Relaxed structures from a DFT study of a Si dangling bond (backed by two Si and one O) near the interface of SiO2 on Si0.75Ge0.25(001) strained to Si

They can include metastable forms and reference structures, such as a clean host or a free molecule. Learned potentials proposed many of the starting structures, and made any amorphous part.

A reaction's end (Ge20H7O69Si113, charge -1), relaxed in r2SCAN:
209
Lattice="10.8886 0 0 0 10.8886 0 0.5327 0.1803 30.2467" pbc="T T T"
O 2.802 8.216 0.133
O 8.299 2.711 0.26
H 1.636 4.295 0.457
Si 1.628 7.117 0.535
Si 4.421 4.052 0.608
Si 3.944 9.307 0.635
Si 1.298 1.266 0.706
Si 7.232 1.565 0.784
Si 9.408 3.801 0.825
Si 7.433 7.38 0.796
Si 9.138 9.098 0.769
Si 2.499 5.115 1.436
Si 2.838 0.035 1.978
Si 8.312 5.528 1.998
Si 0.109 8.213 1.972
Si 5.545 8.169 1.985
Si 0.041 2.614 2.144
Si 5.692 2.781 2.091
Si 8.278 10.844 2.103
Si 4.101 6.683 3.178
Si 4.219 1.407 3.336
Si 1.493 4.056 3.308
Si 6.992 4.173 3.435
Si 9.712 6.815 3.381
Si 6.838 9.541 3.4
Si 1.49 9.55 3.357
Si 9.612 1.288 3.49
Si 2.924 8.159 4.624
Si 2.887 2.782 4.709
Ge 5.51 5.505 4.725
Si 8.298 8.195 4.71
Si 8.326 2.767 4.778
Ge 0.166 5.421 4.754
Ge 0.132 10.84 4.824
Ge 5.513 10.909 4.793
Ge 1.53 1.408 6.144
Si 4.213 4.101 6.146
Ge 6.954 6.838 6.148
Ge 1.563 6.856 6.113
Si 4.15 9.503 6.14
Ge 6.941 1.416 6.169
Si 9.682 4.071 6.175
Si 9.621 9.49 6.178
Si 5.559 2.769 7.541
Si 8.321 5.439 7.52
Si 2.878 5.455 7.531
Si 5.554 8.203 7.522
Si 11.02 8.162 7.517
Si 2.855 10.886 7.53
Si 8.302 10.892 7.54
Si 0.14 2.734 7.555
Si 4.195 1.394 8.867
Si 9.648 1.377 8.911
Si 1.527 4.079 8.89
Si 6.963 4.09 8.894
Si 4.214 6.837 8.903
Si 9.668 6.801 8.875
Si 1.487 9.523 8.881
Si 6.925 9.541 8.89
Si 8.306 8.168 10.214
Si 2.893 2.749 10.269
Si 8.309 2.751 10.289
Ge 5.581 5.443 10.284
Ge 11.016 5.411 10.268
Si 2.858 8.206 10.269
Ge 5.532 10.917 10.264
Ge 11.003 10.864 10.291
Si 9.604 9.477 11.643
Ge 1.542 1.376 11.674
Ge 6.9 1.419 11.701
Si 4.228 4.075 11.693
Si 9.666 4.069 11.7
Ge 1.524 6.797 11.672
Ge 6.985 6.835 11.691
Si 4.173 9.572 11.678
Si 11.046 2.721 13.046
Si 10.943 8.105 13.006
Si 5.563 8.238 12.993
Si 8.232 10.826 12.986
Si 2.919 5.436 13.07
Si 8.341 5.433 13.093
Si 2.864 10.907 13.131
Si 5.543 2.784 13.16
Si 9.615 1.291 14.253
Si 1.423 9.434 14.313
Si 1.561 4.058 14.408
Si 4.274 6.89 14.372
Si 6.885 9.528 14.425
Si 6.984 4.135 14.501
Si 9.652 6.8 14.497
Si 4.188 1.421 14.559
Si 10.9 10.749 15.589
Si 8.378 2.651 15.704
Si 2.808 8.161 15.7
Ge 11.094 5.41 15.818
Ge 5.772 5.737 15.84
Si 8.272 8.216 15.804
Si 3.026 2.971 15.947
Ge 5.584 10.917 15.901
O 1.075 0.877 16.319
Si 10.082 3.615 16.985
Si 4.209 4.601 17.08
Si 1.818 6.575 17.119
Si 3.961 9.614 17.092
Si 9.418 9.752 17.095
Si 7.301 1.158 17.151
Si 0.813 2.003 17.453
O 2.32 2.623 17.452
Ge 6.936 7.176 17.497
O 3.031 5.607 17.652
O 8.373 10.903 17.656
H 3.037 10.537 17.809
H 9.657 3.981 18.349
O 5.014 3.976 18.352
O 1.108 7.215 18.44
O 9.995 8.966 18.422
O 6.799 2.002 18.457
Si 5.338 8.56 18.606
O 11.209 1.216 18.782
Si 6.316 3.403 19.108
O 7.547 4.468 19.142
O 9.591 6.413 19.183
Si 10.632 7.669 19.167
Si 8.008 6.023 19.371
O 5.941 9.845 19.46
O 4.737 7.533 19.75
Si 10.922 1.229 20.367
O 5.844 3.115 20.611
O 9.331 1.17 20.729
O 11.039 8.125 20.665
O 0.672 2.591 20.926
O 4.652 0.787 21.014
O 7.747 6.318 20.961
Si 5.64 10.401 20.956
O 0.699 10.764 20.978
O 3.26 2.963 21.258
Si 4.553 7.661 21.359
Si 4.722 2.341 21.473
O 1.589 4.958 21.641
Si 10.93 9.425 21.621
O 7.037 10.885 21.581
O 3.03 7.261 21.724
Si 1.785 3.341 21.816
O 4.928 9.188 21.776
Si 8.593 0.244 21.851
O 9.349 9.701 21.866
O 5.509 6.65 22.168
Si 7.01 6.106 22.396
Si 2.33 6.066 22.561
O 6.995 4.551 22.873
O 5.23 2.515 23.002
O 0.781 9.149 23.02
O 8.74 0.952 23.286
O 1.53 2.825 23.321
O 3.473 5.238 23.353
O 7.685 6.992 23.57
O 1.339 6.682 23.668
Si 6.217 3.495 23.841
H 1.96 3.25 24.072
Si 0.654 8.046 24.194
O 10.006 7.719 24.471
Si 8.106 1.199 24.747
O 7.225 2.558 24.686
O 5.337 4.351 24.894
Si 3.922 5.121 24.895
Si 8.562 7.204 24.916
O 7.202 10.795 25.172
O 4.068 6.587 25.542
O 1.342 8.597 25.525
O 2.741 4.234 25.571
O 9.354 1.423 25.746
O 8.669 5.774 25.681
O 7.955 8.348 25.896
O 5.443 8.835 25.982
H 2.814 10.574 26.087
Si 6.898 9.546 26.178
O 0.775 2.7 26.421
Si 4.548 7.655 26.667
Si 2.129 9.419 26.678
Si 10.168 2.233 26.884
Si 2.051 3.581 26.887
O 9.339 3.6 27.18
Si 8.972 5.184 27.167
O 3.239 8.382 27.289
O 3.155 2.624 27.567
O 5.336 4.129 27.626
O 6.971 10.154 27.68
O 10.221 6.049 27.755
O 5.397 6.809 27.763
O 1.071 9.951 27.779
O 5.404 1.396 27.875
O 1.644 4.78 27.876
O 7.629 5.387 28.035
O 10.351 1.19 28.115
Si 4.63 2.779 28.214
Si 6.046 5.425 28.325
Si 6.165 0.224 28.719
Si 0.543 5.589 28.752
Si 11.015 10.761 28.818
O 1.275 6.857 29.435
O 9.9 9.752 29.428
O 5.103 10.198 29.529
H 7.708 7.31 29.604
O 7.194 0.969 29.705
O 4.566 2.998 29.81
O 10.719 4.566 29.768
H 2.396 2.343 29.942
O 5.801 5.317 29.923
O 0.973 0.323 30.109

A reaction's end (Ge20H7O69Si113, charge -1), relaxed in r2SCAN:
209
Lattice="10.8886 0 0 0 10.8886 0 0.5327 0.1803 30.2467" pbc="T T T"
O 2.869 8.065 0.037
O 8.349 2.699 0.227
Si 1.671 7.061 0.587
Si 3.946 9.208 0.557
Si 1.238 1.313 0.695
Si 4.416 4.13 0.661
Si 9.152 9.109 0.742
Si 7.278 1.566 0.781
Si 9.448 3.773 0.849
Si 7.478 7.394 0.783
Si 2.651 10.709 1.81
Si 2.82 5.405 1.867
Si 0.111 8.197 1.949
Si 5.59 8.208 1.938
Si 8.357 5.54 1.972
Si 5.783 2.861 2.054
Si 8.316 10.847 2.098
Si 0.05 2.616 2.2
H 3.737 0.737 2.474
Si 1.518 4.066 3.333
Si 4.208 6.799 3.257
Si 7.069 4.203 3.438
Si 9.731 6.816 3.38
Si 1.451 9.505 3.395
Si 6.877 9.547 3.4
Si 9.61 1.289 3.535
Si 4.53 1.715 3.643
Ge 5.541 5.47 4.743
Si 2.898 8.166 4.663
Si 8.319 8.194 4.685
Si 2.869 2.823 4.78
Si 8.324 2.768 4.795
Ge 0.149 5.405 4.764
Ge 0.12 10.83 4.849
Ge 5.574 10.876 4.849
Ge 1.558 6.835 6.141
Ge 6.971 6.86 6.148
Ge 1.536 1.391 6.17
Ge 6.981 1.414 6.22
Si 4.219 4.114 6.195
Si 9.679 4.056 6.197
Si 4.158 9.49 6.167
Si 9.617 9.468 6.194
Si 5.555 2.757 7.549
Si 8.312 5.425 7.518
Si 11.009 8.148 7.52
Si 5.559 8.195 7.532
Si 2.86 10.868 7.544
Si 0.144 2.728 7.565
Si 2.893 5.471 7.56
Si 8.335 10.862 7.571
Si 4.196 1.387 8.874
Si 9.663 1.369 8.929
Si 1.538 4.069 8.894
Si 6.962 4.078 8.897
Si 4.222 6.85 8.923
Si 9.654 6.794 8.876
Si 1.487 9.502 8.883
Si 6.935 9.527 8.9
Si 8.3 8.153 10.22
Si 2.891 2.734 10.273
Si 8.308 2.743 10.286
Ge 5.578 5.43 10.289
Ge 11.008 5.398 10.261
Si 2.86 8.202 10.28
Ge 11.004 10.847 10.299
Ge 5.529 10.901 10.265
Si 9.597 9.461 11.647
Ge 1.542 1.363 11.681
Ge 6.899 1.41 11.699
Si 4.226 4.059 11.697
Si 9.663 4.058 11.699
Ge 1.52 6.787 11.672
Ge 6.983 6.823 11.701
Si 4.168 9.566 11.689
Si 11.039 2.71 13.04
Si 10.934 8.093 13.002
Si 5.553 8.226 12.993
Si 8.226 10.81 12.982
Si 2.913 5.42 13.063
Si 8.339 5.417 13.093
Si 2.864 10.897 13.137
Si 5.538 2.771 13.158
Si 9.606 1.279 14.245
Si 1.417 9.422 14.307
Si 1.554 4.047 14.402
Si 4.264 6.878 14.366
Si 6.877 9.518 14.424
Si 6.98 4.121 14.498
Si 9.645 6.791 14.495
Si 4.186 1.414 14.558
Si 10.892 10.739 15.578
Si 8.371 2.636 15.699
Si 2.796 8.146 15.694
Ge 11.088 5.399 15.813
Ge 5.767 5.727 15.834
Si 8.267 8.209 15.799
Si 3.025 2.967 15.938
Ge 5.576 10.907 15.903
O 1.07 0.87 16.302
Si 10.073 3.606 16.978
Si 4.205 4.595 17.075
Si 1.81 6.562 17.119
Si 3.945 9.603 17.083
Si 9.413 9.746 17.089
Si 7.296 1.149 17.151
Si 0.81 1.998 17.434
O 2.318 2.614 17.443
Ge 6.929 7.172 17.494
O 3.026 5.598 17.653
O 8.366 10.894 17.659
H 3.021 10.522 17.806
O 5.012 3.972 18.35
H 9.646 3.966 18.344
O 1.102 7.202 18.443
O 9.992 8.961 18.418
O 6.802 2.002 18.459
Si 5.322 8.553 18.596
O 11.214 1.209 18.766
Si 6.314 3.401 19.106
O 7.54 4.471 19.164
O 9.583 6.412 19.194
Si 10.627 7.665 19.164
Si 7.998 6.029 19.373
O 5.909 9.849 19.448
O 4.733 7.529 19.753
Si 10.909 1.234 20.344
O 5.833 3.11 20.608
O 9.314 1.168 20.687
O 11.032 8.132 20.662
O 0.644 2.602 20.911
Si 5.614 10.407 20.942
O 4.628 0.793 21.018
O 7.734 6.345 20.964
O 0.688 10.777 20.972
O 3.238 2.977 21.231
Si 4.54 7.669 21.357
Si 4.697 2.351 21.46
O 1.567 4.968 21.637
Si 10.919 9.437 21.608
O 7.019 10.884 21.557
O 3.017 7.267 21.72
Si 8.574 0.253 21.814
Si 1.764 3.348 21.794
O 4.906 9.198 21.772
O 9.337 9.714 21.859
O 5.497 6.67 22.185
Si 6.999 6.122 22.395
Si 2.311 6.074 22.553
O 6.98 4.56 22.851
O 5.184 2.547 22.996
O 0.771 9.166 23.009
O 8.712 0.989 23.236
O 1.521 2.825 23.301
O 3.454 5.249 23.35
O 7.671 6.979 23.596
O 1.323 6.694 23.664
Si 6.191 3.517 23.82
H 1.982 3.235 24.041
Si 0.64 8.063 24.18
O 9.991 7.746 24.462
Si 8.08 1.222 24.696
O 7.19 2.574 24.665
O 5.342 4.391 24.888
Si 3.913 5.132 24.886
Si 8.555 7.23 24.929
O 7.184 10.813 25.122
O 4.031 6.596 25.548
O 1.323 8.614 25.517
O 2.759 4.201 25.553
O 9.33 1.462 25.687
O 8.696 5.829 25.741
O 7.945 8.385 25.895
O 5.43 8.856 25.952
H 2.799 10.602 26.037
Si 6.878 9.582 26.145
O 0.755 2.696 26.389
Si 4.53 7.684 26.646
Si 2.12 9.454 26.647
Si 10.137 2.25 26.838
Si 2.028 3.575 26.856
O 9.332 3.62 27.177
Si 8.944 5.198 27.215
O 3.23 8.426 27.268
O 3.1 2.633 27.609
O 6.941 10.228 27.634
O 5.256 4.172 27.66
O 5.389 6.854 27.748
O 1.607 4.806 27.798
O 1.079 9.997 27.76
O 10.158 6.031 27.919
O 10.28 1.185 28.05
O 5.36 1.461 27.982
O 7.576 5.363 28.049
Si 4.559 2.834 28.279
Si 5.997 5.465 28.334
Si 6.153 0.246 28.727
Si 0.553 5.532 28.786
Si 10.978 10.791 28.769
O 9.906 9.75 29.393
O 1.348 6.73 29.513
O 5.104 10.166 29.495
H 7.716 7.312 29.599
O 7.194 0.95 29.732
O 10.905 4.44 29.835
O 4.442 3.123 29.869
O 5.738 5.397 29.935
H 2.375 2.43 29.996
O 0.893 0.432 30.055

A reaction's end (Ge20H7O69Si113, charge -1), relaxed in r2SCAN:
209
Lattice="10.8886 0 0 0 10.8886 0 0.5327 0.1803 30.2467" pbc="T T T"
O 2.799 8.245 0.117
O 8.329 2.722 0.248
Si 1.659 7.135 0.586
Si 3.936 9.349 0.6
Si 1.365 1.381 0.675
Si 7.225 1.593 0.745
Si 4.131 3.834 0.662
Si 9.143 9.12 0.749
Si 9.44 3.788 0.845
Si 7.446 7.392 0.756
H 2.984 2.908 1.403
Si 2.829 5.482 1.824
Si 2.849 0.078 1.942
Si 5.579 8.235 1.929
Si 5.659 2.77 2.047
Si 8.317 5.541 1.964
Si 0.091 8.226 1.96
Si 8.284 10.877 2.07
Si 0.088 2.653 2.162
Si 4.191 6.823 3.243
Si 4.237 1.401 3.322
Si 1.513 4.14 3.291
Si 1.483 9.587 3.313
Si 6.982 4.161 3.37
Si 9.703 6.821 3.371
Si 6.855 9.577 3.399
Si 9.628 1.313 3.478
Si 2.875 8.212 4.647
Si 2.881 2.79 4.666
Ge 5.525 5.474 4.714
Si 8.298 8.207 4.695
Ge 5.508 0.028 4.799
Si 8.315 2.78 4.752
Ge 0.144 5.431 4.76
Ge 0.126 10.848 4.811
Ge 1.526 1.426 6.12
Si 4.189 4.097 6.13
Ge 1.538 6.866 6.117
Ge 6.94 6.855 6.125
Si 4.156 9.517 6.149
Ge 6.942 1.429 6.158
Si 9.659 4.08 6.167
Si 9.616 9.502 6.169
Si 11.017 2.742 7.539
Si 5.552 2.778 7.526
Si 8.299 5.448 7.507
Si 2.871 5.466 7.521
Si 5.545 8.203 7.522
Si 11.006 8.179 7.519
Si 2.842 10.903 7.518
Si 8.299 10.906 7.531
Si 4.189 1.404 8.856
Si 9.644 1.386 8.904
Si 1.515 4.087 8.876
Si 6.948 4.1 8.887
Si 4.206 6.84 8.902
Si 9.652 6.81 8.865
Si 1.479 9.538 8.876
Si 6.921 9.551 8.88
Si 8.297 8.178 10.209
Si 2.884 2.758 10.258
Si 8.3 2.76 10.279
Ge 5.571 5.448 10.285
Ge 11.003 5.418 10.256
Si 2.851 8.216 10.262
Ge 5.525 10.925 10.254
Ge 10.996 10.876 10.29
Si 9.598 9.484 11.639
Ge 1.538 1.386 11.67
Ge 6.894 1.426 11.693
Si 4.219 4.079 11.69
Si 9.658 4.076 11.692
Ge 1.514 6.805 11.662
Ge 6.978 6.843 11.686
Si 4.168 9.581 11.671
Si 11.04 2.73 13.04
Si 10.938 8.113 13.002
Si 5.557 8.247 12.988
Si 8.226 10.834 12.982
Si 2.909 5.443 13.063
Si 8.336 5.441 13.087
Si 2.86 10.915 13.126
Si 5.536 2.789 13.156
Si 9.612 1.297 14.248
Si 1.421 9.441 14.31
Si 1.553 4.065 14.405
Si 4.268 6.898 14.365
Si 6.881 9.534 14.423
Si 6.979 4.141 14.495
Si 9.649 6.805 14.493
Si 4.184 1.426 14.558
Si 10.897 10.755 15.587
Si 8.376 2.656 15.699
Si 2.804 8.167 15.698
Ge 11.088 5.413 15.819
Ge 5.768 5.744 15.832
Si 8.271 8.219 15.799
Si 3.017 2.976 15.944
Ge 5.58 10.922 15.901
O 1.069 0.879 16.324
Si 10.077 3.616 16.986
Si 7.3 1.163 17.146
Si 4.205 4.607 17.071
Si 1.813 6.581 17.119
Si 3.963 9.613 17.095
Si 9.416 9.754 17.091
O 2.314 2.628 17.449
Si 0.808 2.003 17.462
Ge 6.943 7.174 17.495
O 3.029 5.612 17.647
O 8.372 10.908 17.649
H 3.039 10.535 17.813
O 5.018 3.982 18.337
H 9.645 3.987 18.345
O 1.106 7.22 18.44
O 9.994 8.969 18.417
O 6.803 2.011 18.451
Si 5.353 8.563 18.604
O 11.21 1.213 18.792
Si 6.315 3.41 19.102
O 7.545 4.476 19.146
O 9.591 6.421 19.191
Si 10.632 7.677 19.171
Si 8.01 6.028 19.385
O 5.956 9.853 19.449
O 4.775 7.532 19.754
Si 10.913 1.241 20.379
O 5.829 3.121 20.598
O 9.321 1.19 20.736
O 11.041 8.14 20.666
O 0.659 2.613 20.916
Si 5.633 10.422 20.938
O 4.628 0.796 20.966
O 7.755 6.315 20.977
O 0.678 10.778 21.009
O 3.244 2.979 21.231
Si 4.7 2.344 21.447
Si 4.575 7.676 21.361
O 1.585 4.984 21.634
Si 10.9 9.431 21.63
O 7.015 10.934 21.574
O 3.048 7.274 21.701
Si 8.577 0.255 21.849
Si 1.776 3.364 21.802
O 4.929 9.211 21.764
O 9.31 9.699 21.829
O 5.535 6.688 22.193
Si 7.018 6.094 22.415
Si 2.348 6.085 22.547
O 6.97 4.529 22.85
O 5.206 2.493 22.977
O 0.707 9.149 23.049
O 8.746 0.924 23.299
O 1.528 2.844 23.306
O 3.497 5.25 23.319
O 7.712 6.924 23.618
O 1.391 6.712 23.674
Si 6.194 3.471 23.819
H 1.942 3.283 24.057
Si 0.652 8.037 24.222
O 10.035 7.607 24.526
O 7.202 2.535 24.659
Si 8.089 1.183 24.751
O 5.315 4.322 24.87
Si 3.919 5.12 24.87
Si 8.571 7.156 24.974
O 7.188 10.78 25.176
O 2.7 4.259 25.514
O 4.083 6.574 25.534
O 1.325 8.622 25.548
O 9.318 1.432 25.766
O 8.627 5.768 25.815
O 7.989 8.353 25.898
O 5.467 8.798 26.01
H 2.864 10.553 26.077
Si 6.912 9.528 26.187
O 0.733 2.726 26.376
Si 4.561 7.618 26.685
Si 2.161 9.42 26.688
Si 2.038 3.57 26.827
Si 10.151 2.237 26.892
O 9.316 3.581 27.258
Si 8.916 5.158 27.298
O 3.247 8.354 27.287
O 3.155 2.58 27.432
O 5.327 4.093 27.543
O 5.429 1.35 27.747
O 7.009 10.127 27.691
O 1.654 4.759 27.846
O 5.384 6.761 27.786
O 1.149 9.982 27.818
O 10.179 6.001 27.915
O 10.385 1.193 28.108
Si 4.632 2.725 28.094
O 7.575 5.322 28.18
Si 5.959 5.347 28.39
Si 6.178 0.235 28.673
Si 0.588 5.534 28.789
Si 11.073 10.796 28.84
O 9.957 9.767 29.422
O 1.376 6.755 29.498
O 5.105 10.228 29.499
H 7.667 7.322 29.577
O 7.192 1.009 29.656
O 4.548 2.868 29.677
H 2.307 2.44 29.821
O 10.911 4.474 29.855
O 5.543 5.179 29.934
O 0.988 0.399 30.142

A reaction's end (Ge20H7O69Si113, charge -1), relaxed in HSE06:
209
Lattice="10.8886 0 0 0 10.8886 0 0.5327 0.1803 30.2467" pbc="T T T"
O 2.815 8.206 0.165
O 8.303 2.715 0.291
H 1.631 4.277 0.48
Si 4.429 4.062 0.618
Si 1.639 7.111 0.557
Si 1.307 1.264 0.72
Si 3.952 9.303 0.661
Si 7.234 1.568 0.8
Si 7.446 7.385 0.825
Si 9.152 9.104 0.787
Si 9.411 3.804 0.851
Si 2.498 5.104 1.446
Si 2.834 0.026 1.996
Si 8.315 5.529 2.022
Si 0.117 8.21 1.987
Si 5.554 8.168 2.008
Si 5.692 2.784 2.101
Si 8.282 10.846 2.116
Si 0.051 2.614 2.157
Si 4.1 6.681 3.184
Si 4.216 1.408 3.343
Si 1.5 4.057 3.322
Si 6.99 4.174 3.449
Si 9.715 6.818 3.394
Si 1.493 9.545 3.375
Si 6.845 9.544 3.411
Si 9.615 1.292 3.499
Si 2.931 8.158 4.634
Si 2.89 2.782 4.718
Ge 5.508 5.511 4.734
Si 8.302 8.198 4.717
Si 8.328 2.77 4.783
Ge 0.17 5.423 4.763
Ge 0.131 10.84 4.832
Ge 5.514 10.912 4.798
Ge 1.53 1.41 6.15
Ge 1.566 6.859 6.12
Si 4.152 9.506 6.145
Ge 6.942 1.419 6.173
Si 4.213 4.103 6.154
Si 9.682 4.073 6.179
Ge 6.954 6.842 6.152
Si 9.62 9.492 6.186
Si 5.559 2.772 7.542
Si 8.321 5.439 7.52
Si 2.878 5.456 7.536
Si 5.553 8.207 7.525
Si 11.018 8.164 7.518
Si 2.855 10.886 7.532
Si 8.301 10.894 7.543
Si 0.137 2.737 7.557
Si 4.194 1.397 8.864
Si 9.644 1.381 8.91
Si 1.525 4.081 8.889
Si 6.963 4.091 8.891
Si 4.212 6.841 8.902
Si 9.665 6.804 8.872
Si 1.485 9.524 8.878
Si 6.924 9.543 8.89
Si 8.304 8.17 10.208
Si 2.891 2.751 10.261
Si 8.305 2.753 10.285
Ge 5.58 5.445 10.277
Ge 11.013 5.415 10.264
Si 2.854 8.208 10.265
Ge 5.531 10.921 10.261
Ge 11 10.866 10.284
Si 9.6 9.478 11.634
Ge 1.54 1.377 11.665
Ge 6.896 1.423 11.699
Si 4.225 4.076 11.683
Si 9.66 4.072 11.691
Ge 1.52 6.801 11.67
Ge 6.982 6.838 11.683
Si 4.167 9.576 11.669
Si 11.041 2.724 13.029
Si 10.937 8.113 13
Si 5.554 8.241 12.979
Si 8.231 10.824 12.978
Si 2.919 5.436 13.058
Si 8.336 5.434 13.081
Si 2.86 10.908 13.122
Si 5.534 2.788 13.151
Si 9.616 1.293 14.235
Si 1.421 9.44 14.307
Si 1.555 4.058 14.386
Si 4.269 6.893 14.357
Si 6.876 9.528 14.41
Si 4.179 1.423 14.547
Si 6.977 4.138 14.485
Si 9.641 6.806 14.481
Si 10.891 10.752 15.577
Si 8.373 2.65 15.674
Si 2.806 8.162 15.686
Ge 11.089 5.412 15.786
Ge 5.767 5.742 15.825
Si 8.252 8.21 15.788
Si 3.011 2.973 15.927
Ge 5.577 10.917 15.884
O 1.053 0.862 16.339
Si 10.071 3.62 16.949
Si 7.297 1.163 17.124
Si 4.198 4.601 17.057
Si 1.81 6.572 17.096
Si 3.96 9.612 17.081
Si 9.4 9.749 17.064
Si 0.799 2.014 17.445
O 2.305 2.629 17.426
Ge 6.926 7.174 17.494
O 3.022 5.606 17.626
O 8.365 10.906 17.623
H 3.034 10.535 17.79
O 5.012 3.978 18.323
H 9.631 3.997 18.304
O 6.798 2.017 18.423
O 1.09 7.209 18.41
O 9.984 8.957 18.38
Si 5.329 8.564 18.607
O 11.194 1.271 18.793
Si 6.307 3.405 19.087
O 7.535 4.472 19.138
Si 10.623 7.674 19.14
O 9.581 6.421 19.178
Si 8.004 6.021 19.37
O 5.926 9.848 19.458
O 4.735 7.542 19.755
Si 10.914 1.256 20.377
O 5.822 3.108 20.582
O 11.04 8.151 20.626
O 9.327 1.192 20.747
O 4.646 0.786 21.014
O 0.664 2.605 20.956
O 7.75 6.309 20.959
Si 5.635 10.404 20.954
O 0.692 10.782 20.961
O 3.251 2.961 21.267
Si 4.56 7.668 21.363
Si 4.715 2.34 21.463
Si 10.926 9.439 21.592
O 7.035 10.887 21.567
O 1.592 4.962 21.672
O 3.044 7.256 21.73
Si 8.588 0.246 21.848
Si 1.786 3.345 21.838
O 4.926 9.196 21.777
O 9.346 9.707 21.837
O 5.529 6.673 22.173
Si 7.022 6.111 22.399
Si 2.336 6.076 22.578
O 6.983 4.559 22.876
O 5.236 2.518 22.983
O 0.771 9.158 22.99
O 8.731 0.923 23.295
O 1.542 2.821 23.34
O 3.474 5.253 23.373
O 7.715 6.982 23.571
O 1.347 6.71 23.672
Si 6.212 3.492 23.833
H 1.953 3.254 24.093
Si 0.66 8.077 24.183
O 10.019 7.747 24.483
O 7.223 2.554 24.666
Si 8.104 1.2 24.75
O 5.326 4.326 24.895
Si 3.925 5.117 24.91
Si 8.579 7.217 24.921
O 7.201 10.808 25.2
O 1.358 8.656 25.495
O 2.737 4.246 25.589
O 4.093 6.577 25.556
O 9.354 1.446 25.739
O 8.699 5.797 25.697
O 7.956 8.361 25.889
O 5.45 8.833 26.002
H 2.839 10.601 26.121
Si 6.899 9.552 26.194
O 0.783 2.699 26.435
Si 4.551 7.653 26.678
Si 2.138 9.439 26.677
Si 10.171 2.239 26.883
Si 2.052 3.585 26.903
O 9.353 3.611 27.184
Si 8.984 5.194 27.179
O 3.233 8.38 27.275
O 3.164 2.638 27.58
O 5.351 4.126 27.64
O 6.964 10.155 27.698
O 10.225 6.051 27.787
O 5.39 6.807 27.781
O 1.072 9.953 27.777
O 5.399 1.395 27.906
O 1.635 4.772 27.896
O 7.631 5.396 28.03
O 10.344 1.181 28.101
Si 4.637 2.784 28.231
Si 6.053 5.427 28.335
Si 6.166 0.225 28.742
Si 0.547 5.586 28.778
Si 11.02 10.765 28.817
O 9.919 9.756 29.448
O 1.289 6.846 29.46
H 7.723 7.306 29.635
O 5.115 10.2 29.563
O 7.197 0.974 29.722
O 4.568 3.013 29.822
O 10.722 4.574 29.799
O 5.814 5.319 29.931
H 2.435 2.345 29.979
O 0.983 0.348 30.094
